Relaxed surfaces of Pt4Ga2GeAl (Pmn21)

Miller indices refer to the conventional cell with roughly a = 3.6 Å, b = 11.1 Å, c = 6.3 Å. A slab's termination, or an adsorbate's site, needn't be the most stable one. Unless it was free, the lattice is the bulk crystal's, which may come from another functional.

A (001) slab (4 Al, 8 Ga, 4 Ge and 16 Pt atoms), relaxed in RPBE with the first 12 atoms held:
32
Lattice="3.8076 0 0 0 11.1917 0 0 0 25.9442" pbc="T T F"
Pt 1.904 4.142 11.148
Pt 1.904 9.752 11.056
Pt 1.904 6.963 11.585
Pt 1.904 1.355 11.656
Ga 0 5.304 12.412
Ge 0 10.843 12.427
Al 1.904 3.129 13.517
Ga 1.904 8.67 13.519
Pt 0 1.44 14.259
Pt 0 7.05 14.351
Pt 0 4.229 14.788
Pt 0 9.836 14.859
Ga 1.904 8.664 7.374
Al 1.904 3.078 7.475
Pt 0 1.525 8.029
Pt 0 7.098 8.003
Pt 0 4.345 8.316
Pt 0 9.919 8.444
Ge 1.904 0.29 9.174
Ga 1.904 5.891 9.194
Al 0 8.109 10.31
Ga 0 2.598 10.364
Ge 1.904 0.281 15.585
Ga 1.904 5.832 15.664
Ga 0 2.588 16.744
Al 0 8.079 16.734
Pt 1.904 9.709 17.491
Pt 1.904 4.08 17.671
Pt 1.904 1.301 17.887
Pt 1.904 6.984 17.963
Ga 0 5.389 18.597
Ge 0 10.853 18.699

A (001) slab (4 Al, 8 Ga, 4 Ge and 16 Pt atoms), relaxed in RPBE with the first 16 atoms held:
32
Lattice="3.8076 0 0 0 11.1917 0 0 0 25.9442" pbc="T T F"
Ga 1.904 8.664 6.124
Al 1.904 3.078 6.225
Pt 0 1.525 6.779
Pt 0 7.098 6.753
Pt 0 4.345 7.066
Pt 0 9.919 7.194
Ge 1.904 0.29 7.924
Ga 1.904 5.891 7.944
Ga 0 2.598 9.114
Al 0 8.109 9.06
Pt 1.904 9.752 9.806
Pt 1.904 4.142 9.898
Pt 1.904 6.963 10.335
Pt 1.904 1.355 10.406
Ga 0 5.304 11.162
Ge 0 10.843 11.177
Al 1.904 3.076 12.272
Ga 1.904 8.575 12.29
Pt 0 1.411 13.118
Pt 0 6.988 13.221
Pt 0 4.202 13.52
Pt 0 9.791 13.588
Ge 1.904 0.215 14.393
Ga 1.904 5.763 14.507
Ga 0 2.594 15.533
Al 0 8.085 15.547
Pt 1.904 9.694 16.326
Pt 1.904 4.053 16.519
Pt 1.904 1.286 16.681
Pt 1.904 6.974 16.778
Ga 0 5.39 17.412
Ge 0 10.87 17.526

A (001) slab with O added as an adsorbate (8 Al, 16 Ga, 8 Ge, 1 O and 32 Pt atoms), relaxed in RPBE with the first 32 atoms held:
65
Lattice="7.6152 0 0 0 11.1917 0 0 0 25.9442" pbc="T T F"
Ge 0 10.853 5.995
Ge 3.808 10.853 5.995
Ga 0 5.389 6.097
Ga 3.808 5.389 6.097
Pt 1.904 6.984 6.731
Pt 5.711 6.984 6.731
Pt 1.904 1.301 6.808
Pt 5.711 1.301 6.808
Pt 1.904 4.08 7.023
Pt 5.711 4.08 7.023
Pt 1.904 9.709 7.203
Pt 5.711 9.709 7.203
Ga 0 2.588 7.95
Ga 3.808 2.588 7.95
Al 0 8.079 7.96
Al 3.808 8.079 7.96
Ga 1.904 5.832 9.03
Ga 5.711 5.832 9.03
Ge 1.904 0.281 9.109
Ge 5.711 0.281 9.109
Pt 0 9.836 9.835
Pt 3.808 9.836 9.835
Pt 0 4.229 9.906
Pt 3.808 4.229 9.906
Pt 0 7.05 10.343
Pt 3.808 7.05 10.343
Pt 0 1.44 10.435
Pt 3.808 1.44 10.435
Al 1.904 3.129 11.177
Al 5.711 3.129 11.177
Ga 1.904 8.67 11.175
Ga 5.711 8.67 11.175
Ga 3.823 5.378 12.296
Ga 7.597 5.378 12.295
Ge 3.83 10.939 12.316
Ge 7.592 10.938 12.316
Pt 5.71 1.415 13.128
Pt 1.902 1.381 13.15
Pt 1.903 7.008 13.166
Pt 5.712 7.03 13.223
Pt 1.902 4.176 13.49
Pt 1.904 9.764 13.53
Pt 5.71 4.206 13.56
Pt 5.711 9.819 13.646
Ga 0.012 2.656 14.444
Ga 3.793 2.656 14.444
Al 3.809 8.174 14.462
Al 7.614 8.175 14.464
Ga 1.906 5.851 15.475
Ge 1.904 0.096 15.557
Ge 5.712 0.505 15.585
Ga 5.715 5.913 15.603
Pt 3.977 9.929 16.358
Pt 7.448 9.928 16.36
Pt 0.031 4.348 16.466
Pt 3.782 4.349 16.465
Pt 0.076 1.514 16.741
Pt 3.733 1.515 16.739
Pt 0.096 7.098 16.745
Pt 3.716 7.098 16.743
Al 5.713 3.021 17.194
Ga 1.906 8.841 17.29
Ga 5.713 8.465 17.467
Al 1.906 3.36 17.677
O 1.907 1.712 18.219

A (001) slab with O added as an adsorbate (8 Al, 16 Ga, 8 Ge, 1 O and 32 Pt atoms), relaxed in RPBE with the first 32 atoms held:
65
Lattice="7.6152 0 0 0 11.1917 0 0 0 25.9442" pbc="T T F"
Ga 1.904 8.664 6.124
Ga 5.711 8.664 6.124
Al 1.904 3.078 6.225
Al 5.711 3.078 6.225
Pt 0 1.525 6.779
Pt 3.808 1.525 6.779
Pt 0 7.098 6.753
Pt 3.808 7.098 6.753
Pt 0 4.345 7.066
Pt 3.808 4.345 7.066
Pt 0 9.919 7.194
Pt 3.808 9.919 7.194
Ge 1.904 0.29 7.924
Ge 5.711 0.29 7.924
Ga 1.904 5.891 7.944
Ga 5.711 5.891 7.944
Ga 0 2.598 9.114
Ga 3.808 2.598 9.114
Al 0 8.109 9.06
Al 3.808 8.109 9.06
Pt 1.904 9.752 9.806
Pt 5.711 9.752 9.806
Pt 1.904 4.142 9.898
Pt 5.711 4.142 9.898
Pt 1.904 6.963 10.335
Pt 5.711 6.963 10.335
Pt 1.904 1.355 10.406
Pt 5.711 1.355 10.406
Ga 0 5.304 11.162
Ga 3.808 5.304 11.162
Ge 0 10.843 11.177
Ge 3.808 10.843 11.177
Al 1.915 3.092 12.264
Al 5.7 3.092 12.264
Ga 1.916 8.579 12.305
Ga 5.699 8.579 12.305
Pt 3.808 1.424 13.033
Pt 0 1.429 13.114
Pt 0 6.989 13.156
Pt 3.808 7.007 13.239
Pt 0 4.207 13.495
Pt 3.808 4.219 13.528
Pt 0 9.772 13.504
Pt 3.808 9.805 13.61
Ge 1.887 0.24 14.33
Ge 5.728 0.24 14.33
Ga 1.876 5.808 14.439
Ga 5.739 5.808 14.439
Ga 3.808 2.479 15.446
Ga 0 2.691 15.575
Al 3.808 8.077 15.617
Pt 1.816 9.655 16.143
Pt 5.799 9.655 16.143
Pt 2.059 4.081 16.419
Pt 5.556 4.081 16.419
Pt 1.901 1.299 16.634
Pt 5.714 1.299 16.634
Pt 1.704 6.958 16.725
Pt 5.911 6.958 16.725
Ga 3.808 5.702 17.238
Ga 0 5.163 17.324
Ge 3.808 10.681 17.272
Al 0 8.571 17.673
Ge 0 11.19 17.657
O 0 9.854 18.913

A (001) slab (8 Al, 16 Ga, 8 Ge and 32 Pt atoms), relaxed in RPBE with the first 32 atoms held:
64
Lattice="7.6152 0 0 0 11.1917 0 0 0 25.9442" pbc="T T F"
Ge 0 10.853 5.995
Ge 3.808 10.853 5.995
Ga 0 5.389 6.097
Ga 3.808 5.389 6.097
Pt 1.904 6.984 6.731
Pt 5.711 6.984 6.731
Pt 1.904 1.301 6.808
Pt 5.711 1.301 6.808
Pt 1.904 4.08 7.023
Pt 5.711 4.08 7.023
Pt 1.904 9.709 7.203
Pt 5.711 9.709 7.203
Ga 0 2.588 7.95
Ga 3.808 2.588 7.95
Al 0 8.079 7.96
Al 3.808 8.079 7.96
Ga 1.904 5.832 9.03
Ga 5.711 5.832 9.03
Ge 1.904 0.281 9.109
Ge 5.711 0.281 9.109
Pt 0 9.836 9.835
Pt 3.808 9.836 9.835
Pt 0 4.229 9.906
Pt 3.808 4.229 9.906
Pt 0 7.05 10.343
Pt 3.808 7.05 10.343
Pt 0 1.44 10.435
Pt 3.808 1.44 10.435
Al 1.904 3.129 11.177
Al 5.711 3.129 11.177
Ga 1.904 8.67 11.175
Ga 5.711 8.67 11.175
Ga 3.822 5.392 12.288
Ga 7.599 5.392 12.288
Ge 3.822 10.937 12.313
Ge 7.6 10.937 12.313
Pt 1.904 1.39 13.141
Pt 5.711 1.409 13.184
Pt 1.904 7.004 13.204
Pt 5.71 7.037 13.201
Pt 1.903 4.188 13.489
Pt 5.711 4.212 13.544
Pt 1.904 9.77 13.548
Pt 5.711 9.806 13.616
Ga 0.014 2.689 14.398
Ga 3.793 2.69 14.399
Al 0.005 8.182 14.467
Al 3.802 8.182 14.468
Ga 5.712 6.018 15.55
Ge 1.905 0.039 15.609
Ge 5.712 0.431 15.601
Ga 1.905 5.742 15.562
Pt 4.005 9.927 16.382
Pt 7.419 9.927 16.381
Pt 3.987 4.354 16.467
Pt 7.437 4.354 16.466
Pt 0.198 1.546 16.687
Pt 3.611 1.546 16.687
Pt 0.117 7.106 16.741
Pt 3.693 7.106 16.742
Al 1.904 3.332 17.214
Al 5.712 2.777 17.262
Ga 1.904 8.833 17.293
Ga 5.713 8.418 17.489

A (001) slab with CO added as an adsorbate (8 Al, 1 C, 16 Ga, 8 Ge, 1 O and 32 Pt atoms), relaxed in RPBE with the first 32 atoms held:
66
Lattice="7.6152 0 0 0 11.1917 0 0 0 25.9442" pbc="T T F"
Ga 1.904 8.664 6.124
Ga 5.711 8.664 6.124
Al 1.904 3.078 6.225
Al 5.711 3.078 6.225
Pt 0 1.525 6.779
Pt 3.808 1.525 6.779
Pt 0 7.098 6.753
Pt 3.808 7.098 6.753
Pt 0 4.345 7.066
Pt 3.808 4.345 7.066
Pt 0 9.919 7.194
Pt 3.808 9.919 7.194
Ge 1.904 0.29 7.924
Ge 5.711 0.29 7.924
Ga 1.904 5.891 7.944
Ga 5.711 5.891 7.944
Ga 0 2.598 9.114
Ga 3.808 2.598 9.114
Al 0 8.109 9.06
Al 3.808 8.109 9.06
Pt 1.904 9.752 9.806
Pt 5.711 9.752 9.806
Pt 1.904 4.142 9.898
Pt 5.711 4.142 9.898
Pt 1.904 6.963 10.335
Pt 5.711 6.963 10.335
Pt 1.904 1.355 10.406
Pt 5.711 1.355 10.406
Ga 0 5.304 11.162
Ga 3.808 5.304 11.162
Ge 0 10.843 11.177
Ge 3.808 10.843 11.177
Al 1.887 3.066 12.258
Al 5.713 3.136 12.292
Ga 1.888 8.586 12.279
Ga 5.717 8.583 12.295
Pt 3.819 1.433 13.093
Pt 7.589 1.411 13.066
Pt 0.006 6.981 13.194
Pt 3.797 7.018 13.201
Pt 0.053 4.204 13.546
Pt 3.738 4.244 13.494
Pt 0.004 9.778 13.605
Pt 3.784 9.821 13.577
Ge 1.886 0.255 14.345
Ge 5.713 0.202 14.352
Ga 5.703 5.736 14.455
Ga 1.915 5.896 14.614
Ga 7.612 2.483 15.509
Ga 3.796 2.736 15.504
Al 0.043 7.94 15.542
Al 3.74 8.146 15.551
Pt 1.711 9.731 16.26
Pt 5.868 9.668 16.29
Pt 1.785 4.084 16.454
Pt 5.811 4.051 16.487
Pt 2.027 1.306 16.647
Pt 5.573 1.283 16.623
Pt 5.645 6.955 16.714
Pt 1.976 7.016 17.116
Ga 3.81 5.235 17.338
Ge 3.809 10.686 17.297
Ga 7.591 5.472 17.474
Ge 7.588 11.162 17.502
C 2.07 7.652 18.953
O 2.124 8.1 20.02

A (001) slab with CO added as an adsorbate (8 Al, 1 C, 16 Ga, 8 Ge, 1 O and 32 Pt atoms), relaxed in RPBE with the first 32 atoms held:
66
Lattice="7.6152 0 0 0 11.1917 0 0 0 25.9442" pbc="T T F"
Ga 1.904 8.664 6.124
Ga 5.711 8.664 6.124
Al 1.904 3.078 6.225
Al 5.711 3.078 6.225
Pt 0 1.525 6.779
Pt 3.808 1.525 6.779
Pt 0 7.098 6.753
Pt 3.808 7.098 6.753
Pt 0 4.345 7.066
Pt 3.808 4.345 7.066
Pt 0 9.919 7.194
Pt 3.808 9.919 7.194
Ge 1.904 0.29 7.924
Ge 5.711 0.29 7.924
Ga 1.904 5.891 7.944
Ga 5.711 5.891 7.944
Ga 0 2.598 9.114
Ga 3.808 2.598 9.114
Al 0 8.109 9.06
Al 3.808 8.109 9.06
Pt 1.904 9.752 9.806
Pt 5.711 9.752 9.806
Pt 1.904 4.142 9.898
Pt 5.711 4.142 9.898
Pt 1.904 6.963 10.335
Pt 5.711 6.963 10.335
Pt 1.904 1.355 10.406
Pt 5.711 1.355 10.406
Ga 0 5.304 11.162
Ga 3.808 5.304 11.162
Ge 0 10.843 11.177
Ge 3.808 10.843 11.177
Al 1.903 3.094 12.263
Al 5.712 3.104 12.272
Ga 1.904 8.608 12.263
Ga 5.712 8.599 12.29
Pt 3.823 1.431 13.058
Pt 7.597 1.43 13.055
Pt 0.021 7.006 13.181
Pt 3.788 7.009 13.185
Pt 0.015 4.21 13.547
Pt 3.793 4.214 13.543
Pt 0.018 9.814 13.582
Pt 3.789 9.817 13.58
Ge 5.712 0.215 14.355
Ge 1.901 0.316 14.401
Ga 5.712 5.816 14.421
Ga 1.903 5.774 14.498
Ga 0.04 2.53 15.486
Ga 3.775 2.544 15.482
Al 0.025 8.106 15.508
Al 3.789 8.125 15.515
Pt 1.893 9.762 16.24
Pt 5.728 9.724 16.299
Pt 5.719 4.067 16.377
Pt 5.708 1.307 16.613
Pt 1.9 4.015 16.723
Pt 5.712 7.016 16.706
Pt 1.91 6.99 16.774
Pt 1.923 1.271 16.956
Ga 3.863 5.442 17.335
Ga 7.564 5.452 17.346
Ge 3.824 10.764 17.582
Ge 7.605 10.807 17.592
C 1.927 2.739 18.388
O 1.938 2.872 19.558

A (001) slab with CO added as an adsorbate (8 Al, 1 C, 16 Ga, 8 Ge, 1 O and 32 Pt atoms), relaxed in RPBE with the first 32 atoms held:
66
Lattice="7.6152 0 0 0 11.1917 0 0 0 25.9442" pbc="T T F"
Ge 0 10.853 5.995
Ge 3.808 10.853 5.995
Ga 0 5.389 6.097
Ga 3.808 5.389 6.097
Pt 1.904 6.984 6.731
Pt 5.711 6.984 6.731
Pt 1.904 1.301 6.808
Pt 5.711 1.301 6.808
Pt 1.904 4.08 7.023
Pt 5.711 4.08 7.023
Pt 1.904 9.709 7.203
Pt 5.711 9.709 7.203
Ga 0 2.588 7.95
Ga 3.808 2.588 7.95
Al 0 8.079 7.96
Al 3.808 8.079 7.96
Ga 1.904 5.832 9.03
Ga 5.711 5.832 9.03
Ge 1.904 0.281 9.109
Ge 5.711 0.281 9.109
Pt 0 9.836 9.835
Pt 3.808 9.836 9.835
Pt 0 4.229 9.906
Pt 3.808 4.229 9.906
Pt 0 7.05 10.343
Pt 3.808 7.05 10.343
Pt 0 1.44 10.435
Pt 3.808 1.44 10.435
Al 1.904 3.129 11.177
Al 5.711 3.129 11.177
Ga 1.904 8.67 11.175
Ga 5.711 8.67 11.175
Ga 0 5.369 12.27
Ga 3.808 5.362 12.288
Ge 0 10.925 12.291
Ge 3.808 10.872 12.304
Pt 1.921 1.384 13.12
Pt 5.694 1.384 13.12
Pt 1.893 7.009 13.173
Pt 5.722 7.009 13.173
Pt 1.888 4.2 13.534
Pt 5.727 4.2 13.534
Pt 1.867 9.775 13.591
Pt 5.749 9.775 13.591
Ga 3.808 2.676 14.343
Ga 0 2.633 14.351
Al 3.808 8.166 14.396
Al 0 8.062 14.532
Ge 1.89 0.294 15.524
Ge 5.726 0.294 15.524
Ga 1.834 5.957 15.546
Ga 5.781 5.957 15.546
Pt 3.808 4.4 16.346
Pt 0 9.911 16.254
Pt 3.808 9.955 16.257
Pt 0 4.326 16.354
Pt 0 1.524 16.702
Pt 3.808 1.546 16.654
Pt 3.808 7.127 16.685
Pt 0 7.096 17.14
Al 1.923 3.089 17.191
Al 5.693 3.089 17.191
Ga 1.926 8.729 17.348
Ga 5.689 8.729 17.348
C 0 6.436 18.96
O 0 5.986 20.027
